Relaxed surfaces of CoSi2 (Fm-3m)

Miller indices refer to the conventional cell with roughly a = 5.3 Å. A slab's termination, or an adsorbate's site, needn't be the most stable one. Unless it was free, the lattice is the bulk crystal's, which may come from another functional.

A (111) slab with H2O added as an adsorbate (Co9H2OSi18), relaxed in r2SCAN with the first 15 atoms held:
30
Lattice="0 6.5095 0 -5.6374 3.2547 0 0 0 21.6915" pbc="T T F"
Si -1.879 1.085 5.85
Si -3.758 4.34 5.85
Si 0 4.34 5.85
Co 0 0 6.503
Co -1.879 3.255 6.503
Co -3.758 6.509 6.503
Si -3.758 2.17 7.295
Si 0 2.17 7.295
Si -1.879 5.425 7.295
Si 0 0 8.8
Si -1.879 3.255 8.8
Si -3.758 6.509 8.8
Co -3.758 2.17 9.596
Co 0 2.17 9.596
Co -1.879 5.425 9.596
Si -1.871 1.084 10.329
Si -3.765 4.338 10.33
Si 0 4.349 10.355
Si -3.754 2.172 11.891
Si -5.636 5.439 11.891
Si -1.882 5.426 11.891
Co -1.876 1.089 12.622
Co -3.759 4.343 12.624
Co -5.637 7.61 12.669
Si 0 0.008 13.254
Si -1.887 3.259 13.298
Si -3.747 6.515 13.298
O -0.009 0.496 15.241
H -0.784 1.091 15.259
H -4.862 4.332 15.273

A (111) slab with NH3 added as an adsorbate (Co9H3NSi18), relaxed in r2SCAN with the first 15 atoms held:
31
Lattice="0 6.5095 0 -5.6374 3.2547 0 0 0 21.6915" pbc="T T F"
Si -1.879 1.085 5.85
Si -3.758 4.34 5.85
Si 0 4.34 5.85
Co 0 0 6.503
Co -1.879 3.255 6.503
Co -3.758 6.509 6.503
Si -3.758 2.17 7.295
Si 0 2.17 7.295
Si -1.879 5.425 7.295
Si 0 0 8.8
Si -1.879 3.255 8.8
Si -3.758 6.509 8.8
Co -3.758 2.17 9.596
Co 0 2.17 9.596
Co -1.879 5.425 9.596
Si -1.874 1.082 10.33
Si -3.763 4.337 10.33
Si 0 4.345 10.33
Si -3.754 2.167 11.891
Si 0 2.175 11.891
Si -1.884 5.422 11.891
Co -1.882 1.087 12.623
Co -3.755 4.341 12.623
Co 0 4.336 12.623
Si 0 0 13.212
Si -1.879 3.255 13.284
Si -3.758 6.509 13.284
N 0 0 15.172
H -0.011 0.963 15.503
H -4.798 2.783 15.503
H -0.828 6.019 15.503
